Relaxed structures: Fm-3m NdN(100) on F-43m GaAs(100)

5 cells of NdN(100) on 4 of GaAs(100), with [031] along [01-1]; the film is strained by −1.8% and −1.8% in the plane and +1.2% along its normal. The learned potential PET-MAD placed the film on the substrate, for up to three pairs of terminations. DFT then relaxed up to 6 Å on each side of the interface, with the rest of the substrate held and the rest of the film rigid, and the same atoms of each slab alone.

The interface (32 As, 32 Ga, 45 N and 45 Nd atoms), relaxed in r2SCAN+rVV10:
154
Lattice="0 7.9899 0 -7.9899 0 0 0 0 57.6" pbc="T T F"
Ga 0.001 -0.001 6.725
Ga -3.994 3.994 6.725
As -3.998 1.708 6.819
As -0.006 2.286 6.82
As -0.003 5.703 6.819
As -4.001 6.281 6.82
Ga -5.996 1.995 8.327
Ga -2.002 1.996 8.326
Ga -5.997 5.991 8.326
Ga -2.001 5.99 8.327
As -5.991 3.991 9.774
As -2 3.992 9.775
As -5.995 7.987 9.775
As -1.996 7.986 9.774
Ga -3.995 0 11.182
Ga 0 0 11.182
Ga -3.995 3.995 11.182
Ga 0 3.995 11.182
As -3.995 1.998 12.595
As 0 1.998 12.595
As -3.995 5.992 12.595
As 0 5.992 12.595
Ga -5.992 1.998 14.007
Ga -1.998 1.998 14.007
Ga -5.992 5.992 14.007
Ga -1.998 5.992 14.007
As -5.992 0 15.419
As -1.998 0 15.419
As -5.992 3.995 15.419
As -1.998 3.995 15.419
Ga -3.995 0 16.832
Ga 0 0 16.832
Ga -3.995 3.995 16.832
Ga 0 3.995 16.832
As -3.995 1.998 18.244
As 0 1.998 18.244
As -3.995 5.992 18.244
As 0 5.992 18.244
Ga -5.992 1.998 19.657
Ga -1.998 1.998 19.657
Ga -5.992 5.992 19.657
Ga -1.998 5.992 19.657
As -5.992 0 21.069
As -1.998 0 21.069
As -5.992 3.995 21.069
As -1.998 3.995 21.069
Ga -7.976 4.028 22.486
Ga -3.999 4.03 22.49
Ga -7.986 7.955 22.491
Ga -4.009 7.956 22.486
As -7.959 2 23.822
As -4.023 1.995 23.821
As -7.943 5.988 23.986
As -4.04 5.995 23.985
Ga -1.996 1.996 25.151
Ga -5.99 1.998 25.265
Ga -1.997 5.989 25.344
Ga -5.991 5.993 25.55
As -1.66 0.079 26.677
As -2.328 3.909 26.68
As -6.008 0.173 26.925
As -5.972 3.826 26.924
Ga -3.726 0.811 27.673
Ga -0.258 3.179 27.673
N -3.6 1.211 29.591
N -0.377 2.774 29.591
Nd -1.142 0.296 29.669
Nd -5.983 1.992 29.666
Nd -2.831 3.687 29.676
Nd -7.531 5.284 29.841
Nd -4.431 6.69 29.84
N -5.145 4.435 30.037
N -1.986 5.988 29.973
N -6.818 7.539 30.035
N -1.215 0.433 32.324
Nd -3.564 1.197 32.32
N -5.982 1.992 32.288
Nd -0.408 2.786 32.32
N -2.757 3.551 32.322
N -7.587 5.155 32.311
N -4.375 6.819 32.31
Nd -5.191 4.349 32.376
Nd -1.986 5.987 32.357
Nd -6.772 7.624 32.375
Nd -1.187 0.394 34.94
N -3.584 1.193 34.94
Nd -5.981 1.992 34.94
N -0.388 2.791 34.94
Nd -2.785 3.59 34.94
N -5.182 4.389 34.94
Nd -7.579 5.188 34.94
N -1.986 5.987 34.94
Nd -4.383 6.786 34.94
N -6.78 7.585 34.94
N -1.187 0.394 37.543
Nd -3.584 1.193 37.543
N -5.981 1.992 37.543
Nd -0.388 2.791 37.543
N -2.785 3.59 37.543
Nd -5.182 4.389 37.543
N -7.579 5.188 37.543
Nd -1.986 5.987 37.543
N -4.383 6.786 37.543
Nd -6.78 7.585 37.543
Nd -1.187 0.394 40.145
N -3.584 1.193 40.145
Nd -5.981 1.992 40.145
N -0.388 2.791 40.145
Nd -2.785 3.59 40.145
N -5.182 4.389 40.145
Nd -7.579 5.188 40.145
N -1.986 5.987 40.145
Nd -4.383 6.786 40.145
N -6.78 7.585 40.145
N -1.187 0.394 42.748
Nd -3.584 1.193 42.748
N -5.981 1.992 42.748
Nd -0.388 2.791 42.748
N -2.785 3.59 42.748
Nd -5.182 4.389 42.748
N -7.579 5.188 42.748
Nd -1.986 5.987 42.748
N -4.383 6.786 42.748
Nd -6.78 7.585 42.748
Nd -1.187 0.394 45.351
N -3.584 1.193 45.351
Nd -5.981 1.992 45.351
N -0.388 2.791 45.351
Nd -2.785 3.59 45.351
N -5.182 4.389 45.351
Nd -7.579 5.188 45.351
N -1.986 5.987 45.351
Nd -4.383 6.786 45.351
N -6.78 7.585 45.351
Nd -3.583 1.19 48.041
Nd -0.387 2.788 48.041
Nd -5.181 4.386 48.041
Nd -1.985 5.984 48.041
Nd -6.779 7.582 48.041
N -1.183 0.397 48.157
N -5.976 1.995 48.157
N -2.781 3.593 48.157
N -7.574 5.191 48.157
N -4.378 6.789 48.157
N -3.577 1.19 50.543
N -0.381 2.788 50.543
N -5.175 4.386 50.543
N -1.979 5.984 50.543
N -6.773 7.582 50.543
Nd -1.184 0.393 50.682
Nd -5.978 1.991 50.682
Nd -2.782 3.589 50.682
Nd -7.576 5.187 50.682
Nd -4.38 6.785 50.682

The strained slab of Fm-3m NdN(100) alone (45 N and 45 Nd atoms), relaxed in r2SCAN+rVV10:
90
Lattice="0 7.9899 0 -7.9899 0 0 0 0 34.56" pbc="T T F"
Nd -1.182 0.391 6.942
Nd -5.976 1.989 6.942
Nd -2.78 3.587 6.942
Nd -7.574 5.184 6.942
Nd -4.378 6.782 6.942
N -3.579 1.19 7.048
N -0.383 2.788 7.048
N -5.177 4.386 7.048
N -1.981 5.984 7.048
N -6.775 7.582 7.048
N -1.182 0.391 9.417
N -5.976 1.989 9.417
N -2.78 3.587 9.417
N -7.574 5.185 9.417
N -4.378 6.783 9.417
Nd -3.579 1.189 9.472
Nd -0.383 2.787 9.472
Nd -5.177 4.385 9.472
Nd -1.981 5.983 9.472
Nd -6.775 7.581 9.472
Nd -1.182 0.391 12.074
N -3.579 1.19 12.074
Nd -5.976 1.989 12.074
N -0.383 2.788 12.074
Nd -2.78 3.587 12.074
N -5.177 4.386 12.074
Nd -7.574 5.184 12.074
N -1.981 5.984 12.074
Nd -4.378 6.783 12.074
N -6.775 7.581 12.074
N -1.182 0.391 14.677
Nd -3.579 1.19 14.677
N -5.976 1.989 14.677
Nd -0.383 2.788 14.677
N -2.78 3.587 14.677
Nd -5.177 4.386 14.677
N -7.574 5.184 14.677
Nd -1.981 5.984 14.677
N -4.378 6.783 14.677
Nd -6.775 7.581 14.677
Nd -1.182 0.391 17.279
N -3.579 1.19 17.279
Nd -5.976 1.989 17.279
N -0.383 2.788 17.279
Nd -2.78 3.587 17.279
N -5.177 4.386 17.279
Nd -7.574 5.184 17.279
N -1.981 5.984 17.279
Nd -4.378 6.783 17.279
N -6.775 7.581 17.279
N -1.182 0.391 19.882
Nd -3.579 1.19 19.882
N -5.976 1.989 19.882
Nd -0.383 2.788 19.882
N -2.78 3.587 19.882
Nd -5.177 4.386 19.882
N -7.574 5.184 19.882
Nd -1.981 5.984 19.882
N -4.378 6.783 19.882
Nd -6.775 7.581 19.882
Nd -1.182 0.391 22.485
N -3.579 1.19 22.485
Nd -5.976 1.989 22.485
N -0.383 2.788 22.485
Nd -2.78 3.587 22.485
N -5.177 4.386 22.485
Nd -7.574 5.184 22.485
N -1.981 5.984 22.485
Nd -4.378 6.783 22.485
N -6.775 7.581 22.485
Nd -3.578 1.187 25.175
Nd -0.382 2.785 25.175
Nd -5.176 4.383 25.175
Nd -1.98 5.981 25.175
Nd -6.774 7.579 25.175
N -1.178 0.394 25.291
N -5.972 1.992 25.291
N -2.776 3.589 25.291
N -7.57 5.187 25.291
N -4.374 6.785 25.291
N -3.572 1.187 27.677
N -0.376 2.785 27.677
N -5.17 4.383 27.677
N -1.974 5.981 27.677
N -6.768 7.579 27.677
Nd -1.179 0.39 27.816
Nd -5.973 1.988 27.816
Nd -2.777 3.586 27.816
Nd -7.571 5.184 27.816
Nd -4.375 6.782 27.816

The interface (32 As, 32 Ga, 45 N and 45 Nd atoms), relaxed in r2SCAN+rVV10:
154
Lattice="0 7.9899 0 -7.9899 0 0 0 0 60.48" pbc="T T F"
As -3.993 1.977 6.799
As -7.988 5.972 6.799
Ga -5.493 1.994 8.584
Ga -2.501 1.994 8.591
Ga -6.496 5.989 8.591
Ga -1.498 5.989 8.584
As -5.992 3.991 9.912
As -1.999 3.994 9.911
As -5.993 7.989 9.911
As -1.997 7.986 9.912
Ga 0 0.022 11.344
Ga -3.995 4.017 11.344
Ga -0.001 3.974 11.343
Ga -3.996 7.969 11.343
As -3.995 1.998 12.759
As 0 1.998 12.759
As -3.995 5.992 12.759
As 0 5.992 12.759
Ga -5.992 1.998 14.171
Ga -1.998 1.998 14.171
Ga -5.992 5.992 14.171
Ga -1.998 5.992 14.171
As -5.992 0 15.584
As -1.998 0 15.584
As -5.992 3.995 15.584
As -1.998 3.995 15.584
Ga -3.995 0 16.996
Ga 0 0 16.996
Ga -3.995 3.995 16.996
Ga 0 3.995 16.996
As -3.995 1.998 18.408
As 0 1.998 18.408
As -3.995 5.992 18.408
As 0 5.992 18.408
Ga -5.992 1.998 19.821
Ga -1.998 1.998 19.821
Ga -5.992 5.992 19.821
Ga -1.998 5.992 19.821
As -5.992 0 21.233
As -1.998 0 21.233
As -5.992 3.995 21.233
As -1.998 3.995 21.233
Ga -3.995 0 22.646
Ga 0 0 22.646
Ga -3.995 3.995 22.646
Ga 0 3.995 22.646
As -4.001 1.992 24.041
As -7.929 1.986 24.064
As -7.976 5.989 24.063
As -4.009 5.985 24.092
Ga -1.987 1.95 25.386
Ga -5.933 1.988 25.542
Ga -6.023 5.973 25.546
Ga -1.969 5.969 25.48
As -1.898 3.906 26.808
As -1.963 0.003 26.854
As -6.026 3.974 27.02
As -6.014 7.976 27.007
Ga -3.882 4.352 28.064
Ga -3.939 7.399 28.116
Ga -0.054 0.668 28.248
Ga -0.05 3.129 28.246
As -3.156 5.83 29.708
As -0.904 1.796 30.382
Nd -6.399 0.866 32.229
Nd -3.333 2.52 32.238
Nd -0.036 4.16 32.234
Nd -4.9 5.68 32.229
Nd -1.724 7.195 32.199
N -0.853 1.662 32.286
N -4.079 0.126 32.408
N -5.631 3.295 32.393
N -7.248 6.467 32.377
N -2.407 4.858 32.45
N -1.663 7.285 34.748
Nd -4.052 0.078 34.803
N -6.481 0.881 34.753
Nd -0.868 1.682 34.787
N -3.25 2.475 34.763
Nd -5.67 3.284 34.811
N -0.057 4.058 34.756
Nd -2.473 4.871 34.816
N -4.861 5.677 34.806
Nd -7.262 6.488 34.806
N -4.061 0.082 37.403
Nd -6.458 0.881 37.403
N -0.865 1.68 37.403
Nd -3.262 2.479 37.403
N -5.659 3.278 37.403
Nd -0.066 4.077 37.403
N -2.463 4.876 37.403
Nd -4.86 5.675 37.403
N -7.257 6.474 37.403
Nd -1.664 7.273 37.403
Nd -4.061 0.082 40.006
N -6.458 0.881 40.006
Nd -0.865 1.68 40.006
N -3.262 2.479 40.006
Nd -5.659 3.278 40.006
N -0.066 4.077 40.006
Nd -2.463 4.876 40.006
N -4.86 5.675 40.006
Nd -7.257 6.474 40.006
N -1.664 7.273 40.006
N -4.061 0.082 42.609
Nd -6.458 0.881 42.609
N -0.865 1.68 42.609
Nd -3.262 2.479 42.609
N -5.659 3.278 42.609
Nd -0.066 4.077 42.609
N -2.463 4.876 42.609
Nd -4.86 5.675 42.609
N -7.257 6.474 42.609
Nd -1.664 7.273 42.609
Nd -4.061 0.082 45.211
N -6.458 0.881 45.211
Nd -0.865 1.68 45.211
N -3.262 2.479 45.211
Nd -5.659 3.278 45.211
N -0.066 4.077 45.211
Nd -2.463 4.876 45.211
N -4.86 5.675 45.211
Nd -7.257 6.474 45.211
N -1.664 7.273 45.211
N -4.061 0.082 47.814
Nd -6.458 0.881 47.814
N -0.865 1.68 47.814
Nd -3.262 2.479 47.814
N -5.659 3.278 47.814
Nd -0.066 4.077 47.814
N -2.463 4.876 47.814
Nd -4.86 5.675 47.814
N -7.257 6.474 47.814
Nd -1.664 7.273 47.814
Nd -4.06 0.079 50.504
Nd -0.864 1.677 50.504
Nd -5.658 3.275 50.504
Nd -2.462 4.873 50.504
Nd -7.256 6.471 50.504
N -6.454 0.884 50.62
N -3.258 2.482 50.62
N -0.062 4.08 50.62
N -4.856 5.678 50.62
N -1.66 7.276 50.62
N -4.054 0.08 53.006
N -0.858 1.678 53.006
N -5.652 3.276 53.006
N -2.456 4.874 53.006
N -7.25 6.472 53.006
Nd -6.455 0.88 53.146
Nd -3.259 2.478 53.146
Nd -0.063 4.076 53.146
Nd -4.857 5.674 53.146
Nd -1.661 7.272 53.146
